Relaxed crystal structures

EuGeN (P4/nmm), relaxed in r2SCAN:
{"group": "P4/nmm", "origin": 2, "cell": {"a": 3.78, "c": 7.217}, "sites": [["Eu", "2c", 0.25, 0.25, 0.1644], ["Ge", "2c", 0.25, 0.25, 0.5684], ["N", "2c", 0.25, 0.25, 0.8265]]}

EuPdGe (P21/c), relaxed in r2SCAN:
{"group": "P2_1/c", "cell": {"a": 6.15, "b": 6.016, "c": 7.985, "beta": 116.92}, "sites": [["Eu", "4e", 0.2979, 0.6374, 0.121], ["Pd", "4e", 0.1069, 0.1012, 0.1862], ["Ge", "4e", 0.2684, 0.1394, 0.9509]]}

EuIrGe (Pnma), relaxed in r2SCAN:
{"group": "Pnma", "cell": {"a": 7.343, "b": 4.441, "c": 7.237}, "sites": [["Eu", "4c", -0.0069, 0.25, 0.6775], ["Ir", "4c", 0.1504, 0.25, 0.0747], ["Ge", "4c", 0.8088, 0.25, 0.1071]]}

LiIrGe (Pnma), no spin, relaxed in r2SCAN:
{"group": "Pnma", "cell": {"a": 6.905, "b": 3.97, "c": 6.909}, "sites": [["Li", "4c", 0.0159, 0.25, 0.6605], ["Ir", "4c", 0.1423, 0.25, 0.0539], ["Ge", "4c", 0.7913, 0.25, 0.1333]]}

LiIrGe (Pnma), relaxed in r2SCAN:
{"group": "Pnma", "cell": {"a": 6.904, "b": 3.97, "c": 6.908}, "sites": [["Li", "4c", 0.0159, 0.25, 0.6605], ["Ir", "4c", 0.1423, 0.25, 0.0539], ["Ge", "4c", 0.7913, 0.25, 0.1333]]}

LiOsGe (Pnma), relaxed in r2SCAN:
{"group": "Pnma", "cell": {"a": 7.027, "b": 3.646, "c": 7.341}, "sites": [["Li", "4c", 0.0267, 0.25, 0.6504], ["Os", "4c", 0.123, 0.25, 0.0392], ["Ge", "4c", 0.7686, 0.25, 0.1595]]}

IrZnGe (P4/nmm), no spin, relaxed in r2SCAN:
{"group": "P4/nmm", "origin": 2, "cell": {"a": 4.102, "c": 5.665}, "sites": [["Zn", "2c", 0.25, 0.25, 0.6986], ["Ir", "2a", 0.75, 0.25, 0], ["Ge", "2c", 0.25, 0.25, 0.2663]]}

IrGaGe (P4/nmm), no spin, relaxed in r2SCAN:
{"group": "P4/nmm", "origin": 2, "cell": {"a": 4.154, "c": 5.626}, "sites": [["Ga", "2c", 0.25, 0.25, 0.713], ["Ir", "2a", 0.75, 0.25, 0], ["Ge", "2c", 0.25, 0.25, 0.2794]]}

LiPtGe (Pnma), no spin, relaxed in r2SCAN:
{"group": "Pnma", "cell": {"a": 6.719, "b": 4.07, "c": 7.094}, "sites": [["Li", "4c", 0.0126, 0.25, 0.6719], ["Pt", "4c", 0.1511, 0.25, 0.0502], ["Ge", "4c", 0.7833, 0.25, 0.1304]]}

IrCdGe (P4/nmm), no spin, relaxed in r2SCAN:
{"group": "P4/nmm", "origin": 2, "cell": {"a": 4.17, "c": 6.149}, "sites": [["Cd", "2c", 0.25, 0.25, 0.6675], ["Ir", "2a", 0.75, 0.25, 0], ["Ge", "2c", 0.25, 0.25, 0.2326]]}

YOsGe (P4/nmm), relaxed in r2SCAN:
{"group": "P4/nmm", "origin": 2, "cell": {"a": 4.257, "c": 6.611}, "sites": [["Y", "2c", 0.25, 0.25, 0.6891], ["Os", "2a", 0.75, 0.25, 0], ["Ge", "2c", 0.25, 0.25, 0.2076]]}
